Relaxed surfaces of SIn2Sb2 (R-3m)

Miller indices refer to the conventional cell with roughly a = 4.6 Å, c = 28.6 Å. A slab's termination, or an adsorbate's site, needn't be the most stable one. Unless it was free, the lattice is the bulk crystal's, which may come from another functional.

A (11-23) slab (12 In, 6 S and 12 Sb atoms), relaxed in r2SCAN+rVV10 with the first 10 atoms held:
30
Lattice="8.1316 0 0 -1.3553 9.5865 0 0 0 27.3056" pbc="T T F"
Sb 1.355 4.147 11.722
In 6.776 4.987 11.934
S 6.776 7.287 12.515
In 0 0.001 13.096
Sb 5.421 0.841 13.308
Sb 5.421 3.573 13.998
In 2.711 4.413 14.21
S 2.711 6.713 14.791
In 2.711 9.013 15.372
Sb 1.355 0.266 15.584
S -1.008 9.288 7.305
Sb 0.095 4.96 7.788
Sb 5.158 2.16 8.459
In 0.297 7.668 8.469
In 7.844 1.475 8.841
Sb 5.639 4.832 9.314
In 2.616 5.282 9.352
S 2.28 7.924 9.885
In 4.166 0.711 10.689
Sb 1.402 1.445 11.09
Sb 1.308 2.968 16.215
In 6.677 3.702 16.616
S 7.207 6.076 17.42
In 6.871 8.718 17.954
Sb 3.848 9.168 17.991
In 2.998 2.938 18.465
Sb 5.684 2.253 18.846
In 1.058 6.332 18.837
Sb 1.261 9.04 19.517
S 2.363 4.712 20

A (11-26) slab (12 In, 6 S and 12 Sb atoms), relaxed in r2SCAN+rVV10 with the first 12 atoms held:
30
Lattice="8.1316 0 0 2.7105 10.4131 0 0 0 26.9554" pbc="T T F"
In 6.776 5.122 11.404
In 5.421 10.242 11.361
Sb 4.066 5.896 11.795
S 2.711 1.947 12.43
Sb 4.066 8.411 13.065
In 2.711 4.064 13.5
In 9.487 9.184 13.456
Sb 8.132 4.837 13.89
S 6.776 0.888 14.525
Sb 8.132 7.352 15.16
In 6.776 3.006 15.595
In 5.421 8.126 15.551
Sb 5.772 8.078 7.874
S 2.734 4.243 8.456
Sb 2.085 0.3 8.704
In 6.901 0.812 8.792
In 3.77 6.36 9.028
Sb 7.947 7.039 9.553
In 3.707 2.538 9.935
S 6.13 2.819 10.516
Sb 8.17 9.461 10.993
Sb 4.027 3.787 15.962
S 3.357 0.016 16.439
In 5.779 0.297 17.021
Sb 4.251 6.209 17.402
In 8.428 6.888 17.927
In 2.586 2.022 18.163
Sb 7.402 2.535 18.252
S 9.463 9.004 18.499
Sb 6.426 5.17 19.081

A (11-20) slab (12 In, 6 S and 12 Sb atoms), relaxed in r2SCAN+rVV10 with the first 10 atoms held:
30
Lattice="8.1316 0 0 2.7105 9.2947 0 0 0 26.0769" pbc="T T F"
S 0 0 11.865
In 8.132 2.372 11.865
Sb 5.421 3.239 11.865
Sb 5.421 6.056 11.865
In 2.711 6.923 11.865
S 4.066 0 14.212
In 4.066 2.372 14.212
Sb 1.355 3.239 14.212
Sb 9.487 6.056 14.212
In 6.776 6.923 14.212
S 0 0 6.775
Sb 5.258 3.21 6.968
Sb 5.584 6.084 6.968
In 7.681 2.115 7.86
In 3.162 7.179 7.86
In 4.246 2.247 9.426
In 6.596 7.048 9.426
Sb 1.493 3.228 9.583
Sb 9.349 6.066 9.583
S 4.066 0 10.342
S 0 0 15.735
Sb 5.559 3.228 16.494
Sb 5.283 6.066 16.494
In 8.312 2.247 16.65
In 2.53 7.048 16.65
In 3.615 2.115 18.217
In 7.227 7.179 18.217
Sb 1.192 3.21 19.109
Sb 9.65 6.084 19.109
S 4.066 0 19.302

A (01-12) slab (8 In, 4 S and 8 Sb atoms), relaxed in r2SCAN+rVV10 with the first 10 atoms held:
20
Lattice="4.6948 0 0 0 9.6819 0 0 0 27.3778" pbc="T T F"
In 2.347 3.99 11.073
Sb 0 0.074 11.343
S 2.347 6.267 11.737
Sb 0 2.779 12.132
In 2.347 8.544 12.401
In 0 2.852 14.976
Sb 2.347 8.617 15.246
S 0 5.129 15.641
Sb 2.347 1.64 16.035
In 0 7.406 16.305
Sb 2.347 1.507 7.214
S 0 7.953 7.18
In 0 5.779 8.08
Sb 2.347 4.147 8.291
In 0 0.42 8.483
In 2.347 1.295 18.895
Sb 0 7.249 19.087
In 2.347 5.617 19.298
Sb 0 0.207 20.164
S 2.347 3.443 20.198
